Relaxed surfaces of Mg4ZnO5 (C2/m)

Miller indices refer to the conventional cell with roughly a = 10.0 Å, b = 3.0 Å, c = 7.4 Å, beta = 119.5°. A slab's termination, or an adsorbate's site, needn't be the most stable one. Unless it was free, the lattice is the bulk crystal's, which may come from another functional.

A (31-2) slab (16 Mg, 20 O and 4 Zn atoms), relaxed in r2SCAN:
40
Lattice="6.6649 0 0 -0.0043 6.6702 0 0 0 20.7002" pbc="T T F"
O 5.33 4.013 7.129
Mg 1.98 0.666 7.217
O 3.986 1.341 7.17
Zn 5.999 1.997 7.207
O 1.338 2.669 7.178
Mg 3.347 3.342 7.213
Mg 0.666 4.651 7.215
O 2.666 5.338 7.17
Mg 4.661 6.023 7.198
O -0.003 6.653 7.172
O 1.998 0.669 9.298
Mg 4.001 1.351 9.284
O 6.004 1.978 9.33
Mg 1.315 2.665 9.297
O 3.309 3.337 9.296
Zn 5.329 4.004 9.277
O 0.682 4.676 9.301
Mg 2.678 5.344 9.293
O 4.656 6.029 9.274
Mg 6.657 6.659 9.296
O 0.019 0.005 11.404
Mg 2.013 0.676 11.403
O 3.989 1.364 11.37
Mg 5.993 1.991 11.416
O 1.331 2.673 11.402
Mg 3.333 3.353 11.404
O 5.333 3.983 11.427
Mg 0.647 4.667 11.408
O 2.643 5.336 11.399
Zn 4.66 6.008 11.423
Mg 6.646 0 13.488
O 1.99 0.672 13.523
Zn 3.994 1.344 13.493
O 6.007 2.001 13.53
Mg 1.349 2.675 13.483
O 3.327 3.359 13.528
Mg 5.328 3.989 13.502
O 0.659 4.674 13.53
Mg 2.659 5.361 13.486
O 4.659 5.999 13.571

A (31-2) slab with H2O added as an adsorbate (2 H, 16 Mg, 21 O and 4 Zn atoms), relaxed in r2SCAN with the first 20 atoms held:
43
Lattice="6.6649 0 0 -0.0043 6.6702 0 0 0 20.7002" pbc="T T F"
O 3.986 1.341 5.92
O 1.338 2.669 5.928
O 5.33 4.013 5.879
O 2.666 5.338 5.92
Mg 4.661 6.023 5.948
O -0.003 6.653 5.922
Mg 1.98 0.666 5.967
Zn 5.999 1.997 5.957
Mg 3.347 3.342 5.963
Mg 0.666 4.651 5.965
O 1.998 0.669 8.048
Mg 4.001 1.351 8.034
Mg 1.315 2.665 8.047
O 3.309 3.337 8.046
Zn 5.329 4.004 8.027
Mg 2.678 5.344 8.043
O 4.656 6.029 8.024
Mg 6.657 6.659 8.046
O 6.004 1.978 8.08
O 0.682 4.676 8.051
O 0.017 0.008 10.15
Mg 2.01 0.674 10.143
O 3.992 1.367 10.118
O 1.328 2.668 10.148
O 2.645 5.337 10.141
Mg 5.991 1.998 10.173
Mg 3.341 3.357 10.157
O 5.335 3.979 10.199
Mg 0.641 4.663 10.158
Zn 4.665 5.996 10.17
Zn 3.973 1.33 12.212
Mg 1.359 2.681 12.215
Mg 2.652 5.36 12.22
Mg 6.654 6.655 12.228
O 1.988 0.671 12.263
O 6.028 1.964 12.319
O 3.315 3.349 12.273
O 0.674 4.679 12.254
O 4.649 6.019 12.311
Mg 5.323 4.041 12.351
H 5.689 2.587 13.944
O 5.446 3.418 14.432
H 4.554 3.273 14.76

A (31-2) slab with NH3 added as an adsorbate (3 H, 16 Mg, 1 N, 20 O and 4 Zn atoms), relaxed in r2SCAN with the first 20 atoms held:
44
Lattice="6.6649 0 0 -0.0043 6.6702 0 0 0 20.7002" pbc="T T F"
O 3.986 1.341 5.92
O 1.338 2.669 5.928
O 5.33 4.013 5.879
O 2.666 5.338 5.92
Mg 4.661 6.023 5.948
O -0.003 6.653 5.922
Mg 1.98 0.666 5.967
Zn 5.999 1.997 5.957
Mg 3.347 3.342 5.963
Mg 0.666 4.651 5.965
O 1.998 0.669 8.048
Mg 4.001 1.351 8.034
Mg 1.315 2.665 8.047
O 3.309 3.337 8.046
Zn 5.329 4.004 8.027
Mg 2.678 5.344 8.043
O 4.656 6.029 8.024
Mg 6.657 6.659 8.046
O 6.004 1.978 8.08
O 0.682 4.676 8.051
O 0.02 0.004 10.147
Mg 2.013 0.676 10.144
O 3.988 1.365 10.117
O 1.33 2.672 10.145
O 2.644 5.336 10.144
Mg 5.988 1.999 10.17
Mg 3.342 3.356 10.16
O 5.332 3.984 10.201
Mg 0.639 4.663 10.159
Zn 4.667 5.992 10.175
Zn 3.997 1.34 12.218
Mg 1.344 2.672 12.207
Mg 2.656 5.364 12.208
Mg 6.645 6.667 12.214
O 1.987 0.671 12.272
O 6.02 1.979 12.281
O 3.301 3.346 12.291
O 0.679 4.683 12.275
O 4.648 6.019 12.322
Mg 5.347 3.992 12.375
H 4.153 3.506 14.553
N 5.11 3.843 14.591
H 5.678 3.132 15.032
H 5.135 4.681 15.156
